Relaxed structures from a DFT study of an ordered alloy with Ge on 1 of 8 Ga sites in GaAs (F-43m); neutral Ga7GeAs8 cell of symmetry F-43m, in tension along [111]

They can include metastable forms, forms that only their symmetry keeps from distorting, and reference structures, such as a clean host or a free molecule. Many lattices were held, and may come from another functional.

The crystal with its guest (Ga7GeAs8), relaxed in r2SCAN with the lattice free:
{"group": "F-43m", "cell": {"a": 11.411}, "sites": [["As", "16e", 0.1249, 0.1249, 0.3751], ["As", "16e", 0.1272, 0.1272, 0.8728], ["Ga", "4b", 0, 0, 0.5], ["Ga", "24g", 0.0008, 0.25, 0.25], ["Ge", "4a", 0, 0, 0]]}

The crystal with its guest (Ga7GeAs8), relaxed in r2SCAN with its tensile strain held at 1% and its other strains free:
{"group": "R3m", "cell": {"a": 8.045, "c": 19.961}, "sites": [["As", "3a", 0, 0, 0.1282], ["As", "3a", 0, 0, 0.6243], ["As", "9b", 0.0003, 0.5002, 0.1245], ["As", "9b", 0.1687, 0.3375, 0.9572], ["Ga", "3a", 0, 0, 0.4999], ["Ga", "9b", 0.0017, 0.5008, 0.5001], ["Ga", "9b", 0.1672, 0.3345, 0.3336], ["Ge", "3a", 0, 0, 0.0016]]}

The crystal with its guest (Ga7GeAs8), relaxed in r2SCAN with its tensile strain held at 2.5% and its other strains free:
{"group": "R3m", "cell": {"a": 8.017, "c": 20.258}, "sites": [["As", "3a", 0, 0, 0.1285], ["As", "3a", 0, 0, 0.6237], ["As", "9b", 0.0001, 0.5001, 0.1241], ["As", "9b", 0.1683, 0.3365, 0.9567], ["Ga", "3a", 0, 0, 0.5], ["Ga", "9b", 0.0018, 0.5009, 0.5005], ["Ga", "9b", 0.1674, 0.3348, 0.3338], ["Ge", "3a", 0, 0, 0.0025]]}

The crystal with its guest (Ga7GeAs8), relaxed in r2SCAN with its tensile strain held at 5% and its other strains free:
{"group": "R3m", "cell": {"a": 7.977, "c": 20.752}, "sites": [["As", "3a", 0, 0, 0.1286], ["As", "3a", 0, 0, 0.6232], ["As", "9b", 0.0001, 0.5, 0.1236], ["As", "9b", 0.1676, 0.3353, 0.9562], ["Ga", "3a", 0, 0, 0.5002], ["Ga", "9b", 0.0019, 0.501, 0.5009], ["Ga", "9b", 0.1676, 0.3353, 0.3342], ["Ge", "3a", 0, 0, 0.0032]]}

The crystal with its guest (Ga7GeAs8), relaxed in r2SCAN with its tensile strain held at 7.5% and its other strains free:
{"group": "R3m", "cell": {"a": 7.946, "c": 21.246}, "sites": [["As", "3a", 0, 0, 0.1285], ["As", "3a", 0, 0, 0.6229], ["As", "9b", 0.1667, 0.3334, 0.4567], ["As", "9b", 0.1673, 0.3345, 0.9559], ["Ga", "3a", 0, 0, 0.5003], ["Ga", "9b", 0.0019, 0.5009, 0.5012], ["Ga", "9b", 0.1678, 0.3357, 0.3346], ["Ge", "3a", 0, 0, 0.0031]]}

The crystal with its guest (Ga7GeAs8), relaxed in r2SCAN with its tensile strain held at 10% and its other strains free:
{"group": "R3m", "cell": {"a": 7.922, "c": 21.74}, "sites": [["As", "3a", 0, 0, 0.1288], ["As", "3a", 0, 0, 0.6228], ["As", "9b", 0.1668, 0.3336, 0.4566], ["As", "9b", 0.1669, 0.3338, 0.9559], ["Ga", "3a", 0, 0, 0.5], ["Ga", "9b", 0.002, 0.501, 0.5013], ["Ga", "9b", 0.168, 0.336, 0.3347], ["Ge", "3a", 0, 0, 0.0031]]}

The crystal with its guest (Ga7GeAs8), relaxed in r2SCAN with its tensile strain held at 12.5% and its other strains free:
{"group": "R3m", "cell": {"a": 7.904, "c": 22.234}, "sites": [["As", "3a", 0, 0, 0.3771], ["As", "3a", 0, 0, 0.8706], ["As", "9b", 0.0004, 0.5002, 0.8766], ["As", "9b", 0.1667, 0.3334, 0.7106], ["Ga", "3a", 0, 0, 0.5005], ["Ga", "9b", 0.0029, 0.5014, 0.9988], ["Ga", "9b", 0.1678, 0.3355, 0.8322], ["Ge", "3a", 0, 0, 0.9971]]}

The crystal with its guest (Ga7GeAs8), relaxed in r2SCAN with its tensile strain held at 15% and its other strains free:
{"group": "R3m", "cell": {"a": 7.892, "c": 22.728}, "sites": [["As", "3a", 0, 0, 0.3765], ["As", "3a", 0, 0, 0.8697], ["As", "9b", 0.0007, 0.5004, 0.8763], ["As", "9b", 0.167, 0.3339, 0.7102], ["Ga", "3a", 0, 0, 0.5015], ["Ga", "9b", 0.0029, 0.5015, 0.9993], ["Ga", "9b", 0.1679, 0.3359, 0.8325], ["Ge", "3a", 0, 0, 0.9973]]}

The crystal with its guest (Ga7GeAs8), relaxed in r2SCAN with its tensile strain held at 20% and its other strains free:
{"group": "R3m", "cell": {"a": 7.888, "c": 23.717}, "sites": [["As", "3a", 0, 0, 0.3742], ["As", "3a", 0, 0, 0.8664], ["As", "9b", 0.0033, 0.5016, 0.875], ["As", "9b", 0.1683, 0.3365, 0.7088], ["Ga", "3a", 0, 0, 0.5071], ["Ga", "9b", 0.0023, 0.5012, 0.0021], ["Ga", "9b", 0.1683, 0.3366, 0.8329], ["Ge", "3a", 0, 0, 0.9961]]}

The crystal with its guest (Ga7GeAs8), relaxed in r2SCAN with its tensile strain held at 18.75% and its other strains free:
{"group": "R3m", "cell": {"a": 7.887, "c": 23.469}, "sites": [["As", "3a", 0, 0, 0.1327], ["As", "3a", 0, 0, 0.6246], ["As", "9b", 0.002, 0.501, 0.6244], ["As", "9b", 0.1677, 0.3354, 0.4578], ["Ga", "3a", 0, 0, 0.4951], ["Ga", "9b", 0.0035, 0.5017, 0.5003], ["Ga", "9b", 0.1682, 0.3363, 0.3323], ["Ge", "3a", 0, 0, 0.0033]]}

The crystal with its guest (Ga7GeAs8), relaxed in r2SCAN with its tensile strain held at 17.5% and its other strains free:
{"group": "R3m", "cell": {"a": 7.887, "c": 23.222}, "sites": [["As", "3a", 0, 0, 0.1315], ["As", "3a", 0, 0, 0.6244], ["As", "9b", 0.0014, 0.5007, 0.6239], ["As", "9b", 0.1675, 0.335, 0.4575], ["Ga", "3a", 0, 0, 0.4962], ["Ga", "9b", 0.0029, 0.5015, 0.5005], ["Ga", "9b", 0.1682, 0.3363, 0.3332], ["Ge", "3a", 0, 0, 0.003]]}

The crystal with its guest (Ga7GeAs8), relaxed in r2SCAN with its tensile strain held at 16.65% and its other strains free:
{"group": "R3m", "cell": {"a": 7.889, "c": 23.054}, "sites": [["As", "3a", 0, 0, 0.3759], ["As", "3a", 0, 0, 0.869], ["As", "9b", 0.0015, 0.5007, 0.8761], ["As", "9b", 0.1672, 0.3345, 0.7097], ["Ga", "3a", 0, 0, 0.5031], ["Ga", "9b", 0.0031, 0.5015, 0.9998], ["Ga", "9b", 0.168, 0.3361, 0.8327], ["Ge", "3a", 0, 0, 0.9971]]}

The crystal with its guest (Ga7GeAs8), relaxed in PBEsol with the lattice free:
{"group": "F-43m", "cell": {"a": 11.39}, "sites": [["As", "16e", 0.1248, 0.1248, 0.6248], ["As", "16e", 0.1271, 0.1271, 0.1271], ["Ga", "4b", 0, 0, 0.5], ["Ga", "24g", 0.001, 0.25, 0.75], ["Ge", "4a", 0, 0, 0]]}

The crystal with its guest (Ga7GeAs8), relaxed in PBEsol with its tensile strain held at 1% and its other strains free:
{"group": "R3m", "cell": {"a": 8.03, "c": 19.926}, "sites": [["As", "3a", 0, 0, 0.3757], ["As", "3a", 0, 0, 0.8721], ["As", "9b", 0.0043, 0.5021, 0.3761], ["As", "9b", 0.1669, 0.3338, 0.2088], ["Ga", "3a", 0, 0, 0.5], ["Ga", "9b", 0.0015, 0.5008, 0.9996], ["Ga", "9b", 0.1676, 0.3353, 0.8334], ["Ge", "3a", 0, 0, 0.9985]]}

The crystal with its guest (Ga7GeAs8), relaxed in PBEsol with its tensile strain held at 2.5% and its other strains free:
{"group": "R3m", "cell": {"a": 8.001, "c": 20.222}, "sites": [["As", "3a", 0, 0, 0.1281], ["As", "3a", 0, 0, 0.6237], ["As", "9b", 0.0004, 0.5002, 0.1241], ["As", "9b", 0.1684, 0.3367, 0.9567], ["Ga", "3a", 0, 0, 0.5002], ["Ga", "9b", 0.0022, 0.5011, 0.5004], ["Ga", "9b", 0.1675, 0.335, 0.334], ["Ge", "3a", 0, 0, 0.0023]]}

The crystal with its guest (Ga7GeAs8), relaxed in PBEsol with its tensile strain held at 5% and its other strains free:
{"group": "R3m", "cell": {"a": 7.96, "c": 20.715}, "sites": [["As", "3a", 0, 0, 0.1278], ["As", "3a", 0, 0, 0.623], ["As", "9b", 0.0002, 0.5001, 0.1236], ["As", "9b", 0.1679, 0.3358, 0.9562], ["Ga", "3a", 0, 0, 0.5004], ["Ga", "9b", 0.0022, 0.5011, 0.5009], ["Ga", "9b", 0.1677, 0.3354, 0.3346], ["Ge", "3a", 0, 0, 0.0028]]}

The crystal with its guest (Ga7GeAs8), relaxed in PBEsol with its tensile strain held at 7.5% and its other strains free:
{"group": "R3m", "cell": {"a": 7.929, "c": 21.208}, "sites": [["As", "3a", 0, 0, 0.1278], ["As", "3a", 0, 0, 0.6227], ["As", "9b", 0.0002, 0.5001, 0.1233], ["As", "9b", 0.1674, 0.3349, 0.9558], ["Ga", "3a", 0, 0, 0.5006], ["Ga", "9b", 0.0021, 0.5011, 0.5012], ["Ga", "9b", 0.1679, 0.3359, 0.3349], ["Ge", "3a", 0, 0, 0.0032]]}

The crystal with its guest (Ga7GeAs8), relaxed in PBEsol with its tensile strain held at 10% and its other strains free:
{"group": "R3m", "cell": {"a": 7.902, "c": 21.701}, "sites": [["As", "3a", 0, 0, 0.3773], ["As", "3a", 0, 0, 0.8721], ["As", "9b", 0.001, 0.5005, 0.3776], ["As", "9b", 0.1667, 0.3334, 0.2102], ["Ga", "3a", 0, 0, 0.4994], ["Ga", "9b", 0.0028, 0.5014, 0.9983], ["Ga", "9b", 0.1678, 0.3355, 0.832], ["Ge", "3a", 0, 0, 0.9969]]}

The crystal with its guest (Ga7GeAs8), relaxed in PBEsol with its tensile strain held at 12.5% and its other strains free:
{"group": "R3m", "cell": {"a": 7.882, "c": 22.194}, "sites": [["As", "3a", 0, 0, 0.3773], ["As", "3a", 0, 0, 0.8719], ["As", "9b", 0.0001, 0.5, 0.8768], ["As", "9b", 0.0007, 0.5004, 0.3774], ["Ga", "3a", 0, 0, 0.4998], ["Ga", "9b", 0.0031, 0.5015, 0.9982], ["Ga", "9b", 0.1678, 0.3356, 0.8321], ["Ge", "3a", 0, 0, 0.9972]]}

The crystal with its guest (Ga7GeAs8), relaxed in PBEsol with its tensile strain held at 15% and its other strains free:
{"group": "R3m", "cell": {"a": 7.868, "c": 22.688}, "sites": [["As", "3a", 0, 0, 0.1288], ["As", "3a", 0, 0, 0.6231], ["As", "9b", 0.1667, 0.3335, 0.9563], ["As", "9b", 0.1668, 0.3337, 0.4567], ["Ga", "3a", 0, 0, 0.4994], ["Ga", "9b", 0.0026, 0.5013, 0.501], ["Ga", "9b", 0.1683, 0.3365, 0.3348], ["Ge", "3a", 0, 0, 0.0028]]}

The crystal with its guest (Ga7GeAs8), relaxed in PBEsol with its tensile strain held at 20% and its other strains free:
{"group": "R3m", "cell": {"a": 7.861, "c": 23.674}, "sites": [["As", "3a", 0, 0, 0.1314], ["As", "3a", 0, 0, 0.6246], ["As", "9b", 0.0017, 0.5008, 0.6245], ["As", "9b", 0.1676, 0.3351, 0.4576], ["Ga", "3a", 0, 0, 0.4956], ["Ga", "9b", 0.0035, 0.5018, 0.5], ["Ga", "9b", 0.1682, 0.3364, 0.333], ["Ge", "3a", 0, 0, 0.0033]]}

The crystal with its guest (Ga7GeAs8), relaxed in PBEsol with its tensile strain held at 17.5% and its other strains free:
{"group": "R3m", "cell": {"a": 7.861, "c": 23.181}, "sites": [["As", "3a", 0, 0, 0.1297], ["As", "3a", 0, 0, 0.6238], ["As", "9b", 0.0007, 0.5003, 0.6237], ["As", "9b", 0.1672, 0.3345, 0.457], ["Ga", "3a", 0, 0, 0.4976], ["Ga", "9b", 0.0028, 0.5014, 0.5006], ["Ga", "9b", 0.1683, 0.3365, 0.3341], ["Ge", "3a", 0, 0, 0.003]]}

The crystal with its guest (Ga7GeAs8), relaxed in RPBE with the lattice free:
{"group": "F-43m", "cell": {"a": 11.692}, "sites": [["As", "16e", 0.1248, 0.1248, 0.6248], ["As", "16e", 0.1269, 0.1269, 0.1269], ["Ga", "4b", 0, 0, 0.5], ["Ga", "24g", 0.0012, 0.25, 0.75], ["Ge", "4a", 0, 0, 0]]}

The crystal with its guest (Ga7GeAs8), relaxed in RPBE with its tensile strain held at 1% and its other strains free:
{"group": "R3m", "cell": {"a": 8.246, "c": 20.453}, "sites": [["As", "3a", 0, 0, 0.3756], ["As", "3a", 0, 0, 0.8727], ["As", "9b", 0.0042, 0.5021, 0.376], ["As", "9b", 0.1669, 0.3338, 0.2086], ["Ga", "3a", 0, 0, 0.4999], ["Ga", "9b", 0.0017, 0.5009, 0.9995], ["Ga", "9b", 0.1676, 0.3351, 0.8335], ["Ge", "3a", 0, 0, 0.999]]}

The crystal with its guest (Ga7GeAs8), relaxed in RPBE with its tensile strain held at 2.5% and its other strains free:
{"group": "R3m", "cell": {"a": 8.219, "c": 20.757}, "sites": [["As", "3a", 0, 0, 0.1276], ["As", "3a", 0, 0, 0.6239], ["As", "9b", 0.0004, 0.5002, 0.1243], ["As", "9b", 0.1683, 0.3365, 0.9569], ["Ga", "3a", 0, 0, 0.5002], ["Ga", "9b", 0.002, 0.501, 0.5002], ["Ga", "9b", 0.1676, 0.3353, 0.3341], ["Ge", "3a", 0, 0, 0.0018]]}

The crystal with its guest (Ga7GeAs8), relaxed in RPBE with its tensile strain held at 5% and its other strains free:
{"group": "R3m", "cell": {"a": 8.18, "c": 21.263}, "sites": [["As", "3a", 0, 0, 0.3765], ["As", "3a", 0, 0, 0.8724], ["As", "9b", 0.0022, 0.5011, 0.3768], ["As", "9b", 0.1668, 0.3336, 0.2095], ["Ga", "3a", 0, 0, 0.4997], ["Ga", "9b", 0.0024, 0.5012, 0.9989], ["Ga", "9b", 0.1677, 0.3353, 0.8327], ["Ge", "3a", 0, 0, 0.9977]]}

The crystal with its guest (Ga7GeAs8), relaxed in RPBE with its tensile strain held at 7.5% and its other strains free:
{"group": "R3m", "cell": {"a": 8.151, "c": 21.769}, "sites": [["As", "3a", 0, 0, 0.3767], ["As", "3a", 0, 0, 0.8724], ["As", "9b", 0.0014, 0.5007, 0.3771], ["As", "9b", 0.1667, 0.3335, 0.2097], ["Ga", "3a", 0, 0, 0.4997], ["Ga", "9b", 0.0028, 0.5014, 0.9986], ["Ga", "9b", 0.1676, 0.3352, 0.8326], ["Ge", "3a", 0, 0, 0.9976]]}

The crystal with its guest (Ga7GeAs8), relaxed in RPBE with its tensile strain held at 10% and its other strains free:
{"group": "R3m", "cell": {"a": 8.126, "c": 22.276}, "sites": [["As", "3a", 0, 0, 0.1279], ["As", "3a", 0, 0, 0.6232], ["As", "9b", 0.1667, 0.3334, 0.457], ["As", "9b", 0.167, 0.334, 0.9563], ["Ga", "3a", 0, 0, 0.4999], ["Ga", "9b", 0.0021, 0.5011, 0.5007], ["Ga", "9b", 0.1682, 0.3364, 0.3347], ["Ge", "3a", 0, 0, 0.0025]]}

The crystal with its guest (Ga7GeAs8), relaxed in RPBE with its tensile strain held at 12.5% and its other strains free:
{"group": "R3m", "cell": {"a": 8.11, "c": 22.782}, "sites": [["As", "3a", 0, 0, 0.3765], ["As", "3a", 0, 0, 0.8714], ["As", "9b", 0, 0.5, 0.3766], ["As", "9b", 0.0003, 0.5001, 0.8762], ["Ga", "3a", 0, 0, 0.5008], ["Ga", "9b", 0.0033, 0.5016, 0.9989], ["Ga", "9b", 0.1679, 0.3357, 0.8328], ["Ge", "3a", 0, 0, 0.9975]]}

The crystal with its guest (Ga7GeAs8), relaxed in RPBE with its tensile strain held at 17.5% and its other strains free:
{"group": "R3m", "cell": {"a": 8.096, "c": 23.794}, "sites": [["As", "3a", 0, 0, 0.3749], ["As", "3a", 0, 0, 0.8689], ["As", "9b", 0.0014, 0.5007, 0.8754], ["As", "9b", 0.1676, 0.3353, 0.7085], ["Ga", "3a", 0, 0, 0.5043], ["Ga", "9b", 0.003, 0.5015, 0.0008], ["Ga", "9b", 0.1683, 0.3366, 0.8337], ["Ge", "3a", 0, 0, 0.9968]]}

The crystal with its guest (Ga7GeAs8), relaxed in RPBE with its tensile strain held at 15% and its other strains free:
{"group": "R3m", "cell": {"a": 8.098, "c": 23.288}, "sites": [["As", "3a", 0, 0, 0.1295], ["As", "3a", 0, 0, 0.6242], ["As", "9b", 0.0008, 0.5004, 0.624], ["As", "9b", 0.1671, 0.3341, 0.4574], ["Ga", "3a", 0, 0, 0.4976], ["Ga", "9b", 0.0027, 0.5013, 0.5001], ["Ga", "9b", 0.1683, 0.3365, 0.3338], ["Ge", "3a", 0, 0, 0.0029]]}
